Relaxed structures from a DFT study of a free-standing (001) film of 6 cation layers cut from tetragonal (P42/nmc) HfO2; indexed on a 3.6 × 3.6 × 5.2 Å cell, with 4 H2O taken up on each face per 25 Å² cell

They can include metastable forms, forms that only their symmetry keeps from distorting, and reference structures, such as a clean host or a free molecule. Many lattices were held, and may come from another functional. Learned potentials proposed many of the starting structures, and made any amorphous part.

A film (16 H, 12 Hf and 32 O atoms), relaxed in r2SCAN+rVV10:
60
Lattice="5.0421 0 0 0 5.0421 0 0 0 34.8" pbc="T T F"
H 2.196 2.401 7.009
H 2.553 4.923 6.979
O 2.609 4.013 7.332
O 2.013 1.507 7.366
H 1.073 1.52 7.692
H 1.935 4.048 8.058
H 3.992 1.535 8.319
O 4.832 1.498 8.793
H 3.56 3.842 8.774
H 2.088 1.653 9.23
H 0.516 4.891 9.311
O 1.154 4.196 9.578
O 3.7 3.779 9.745
O 1.945 1.629 10.197
Hf 0.03 2.524 10.62
Hf 2.515 4.842 11.094
O 4.325 0.881 11.562
O 1.253 3.465 12.079
O 3.783 3.557 12.316
O 1.751 0.854 12.714
Hf 5.039 4.904 13.321
Hf 2.487 2.53 13.639
O 4.171 1.42 14.3
O 1.241 3.882 14.629
O 3.764 3.837 14.998
O 1.608 1.458 15.22
Hf 5.027 2.462 16.006
Hf 2.451 4.92 16.202
O 3.76 1.247 17.095
O 1.228 3.615 17.159
O 1.231 1.093 17.626
O 3.757 3.769 17.688
Hf 2.452 2.4 18.583
Hf 5.027 4.983 18.776
O 1.606 3.978 19.566
O 3.763 1.315 19.784
O 1.24 1.362 20.156
O 4.169 3.941 20.483
Hf 2.487 0.011 21.146
Hf 5.039 2.386 21.462
O 1.749 3.379 22.072
O 3.784 1.04 22.464
O 1.254 0.944 22.708
O 4.323 3.405 23.222
Hf 2.515 2.323 23.69
Hf 0.029 0.005 24.166
O 1.943 4.149 24.596
O 3.701 1.265 25.036
O 1.153 1.678 25.205
H 0.51 2.367 25.474
H 2.069 4.135 25.565
H 3.53 1.277 26.006
O 4.828 4.034 25.996
H 3.99 4.075 26.472
H 1.916 1.45 26.718
H 1.057 3.964 27.117
O 2.597 1.439 27.439
O 1.993 3.974 27.453
H 2.478 0.546 27.821
H 2.2 3.066 27.758

A film (16 H, 12 Hf and 32 O atoms), relaxed in r2SCAN+rVV10:
60
Lattice="5.0421 0 0 0 5.0421 0 0 0 35.1" pbc="T T F"
H 4.759 1.35 7.014
H 2.132 0.99 7.13
O 3.798 1.519 7.123
O 1.258 0.909 7.556
H 3.745 2.197 7.816
H 3.799 0.112 8.196
H 1.415 0.533 8.451
H 1.17 2.457 8.741
O 3.755 4.318 8.721
H 4.674 3.986 8.878
O 0.981 2.976 9.544
O 3.564 2.088 9.895
H 2.831 1.404 9.99
O 1.602 0.457 10.222
Hf 2.651 3.843 10.689
Hf 0.196 1.616 11.113
O 4.11 4.985 11.464
O 1.312 3.178 12.109
O 3.781 2.68 12.421
O 0.959 0.823 12.928
Hf 4.837 4.234 13.349
Hf 2.319 2.048 13.782
O 3.468 0.407 14.161
O 1.228 3.6 14.758
O 3.801 3.108 15.044
O 1.563 1.248 15.608
Hf 2.724 4.661 16.006
Hf 0.204 2.474 16.439
O 4.087 0.841 16.827
O 1.286 4.028 17.412
O 3.754 3.535 17.688
O 0.953 1.68 18.272
Hf 4.835 0.047 18.661
Hf 2.316 2.902 19.094
O 3.477 1.273 19.492
O 1.239 4.455 20.056
O 3.812 3.963 20.342
O 1.572 2.115 20.939
Hf 2.721 0.473 21.317
Hf 0.203 3.329 21.75
O 4.08 1.698 22.172
O 1.259 4.883 22.678
O 3.728 4.386 22.99
O 0.93 2.579 23.636
Hf 4.844 0.906 23.987
Hf 2.389 3.72 24.411
O 3.438 2.064 24.878
H 2.209 1.118 25.11
O 1.476 0.433 25.205
O 4.059 4.588 25.556
H 0.366 3.578 26.222
H 3.869 0.065 26.359
O 1.285 3.246 26.379
H 3.624 1.989 26.649
H 1.241 2.41 26.903
H 1.295 0.325 27.284
O 3.781 1.613 27.544
O 1.242 1.003 27.976
H 2.908 1.532 27.97
H 0.281 1.171 28.086

A film (16 H, 12 Hf and 32 O atoms), relaxed in r2SCAN+rVV10:
60
Lattice="5.0421 0 0 0 5.0421 0 0 0 35.2" pbc="T T F"
H 4.899 0.548 6.988
H 4.668 3.079 7.071
O 5.002 1.45 7.356
O 4.476 3.984 7.393
H 3.539 3.979 7.729
H 4.335 1.457 8.087
H 1.424 4.086 8.334
H 0.926 1.29 8.778
O 2.258 4.05 8.818
H 4.551 4.158 9.29
H 2.958 2.376 9.372
O 3.603 1.686 9.634
O 1.107 1.276 9.745
O 4.414 4.164 10.257
Hf 2.474 0.02 10.648
Hf 4.985 2.319 11.126
O 1.794 3.365 11.553
O 3.718 0.94 12.143
O 1.208 1.008 12.277
O 4.294 3.342 12.813
Hf 2.464 2.367 13.323
Hf 4.984 0.021 13.674
O 1.769 4.073 14.184
O 3.725 1.402 14.728
O 1.203 1.392 14.878
O 4.291 4.08 15.418
Hf 2.462 0.021 15.933
Hf 4.984 2.366 16.275
O 1.772 3.35 16.79
O 3.725 0.991 17.331
O 1.204 0.99 17.482
O 4.294 3.351 18.025
Hf 2.463 2.364 18.54
Hf 4.985 0.023 18.881
O 1.774 4.081 19.394
O 3.725 1.391 19.938
O 1.204 1.403 20.082
O 4.297 4.074 20.634
Hf 2.467 0.018 21.137
Hf 4.989 2.369 21.494
O 1.784 3.332 21.994
O 3.735 1.004 22.543
O 1.2 0.933 22.655
O 4.331 3.359 23.277
Hf 2.465 2.31 23.689
Hf 5.014 0.033 24.158
O 1.905 4.166 24.52
O 3.62 1.251 25.082
O 1.101 1.662 25.155
H 0.493 2.352 25.48
H 2.1 4.261 25.469
H 3.43 1.313 26.036
O 4.836 4.06 26.029
H 3.983 4.1 26.475
H 1.06 4.14 26.967
O 2.004 4.127 27.34
H 2.643 2.556 27.707
H 2.208 5.024 27.656
O 3.06 1.665 27.784
H 3.908 1.814 28.212
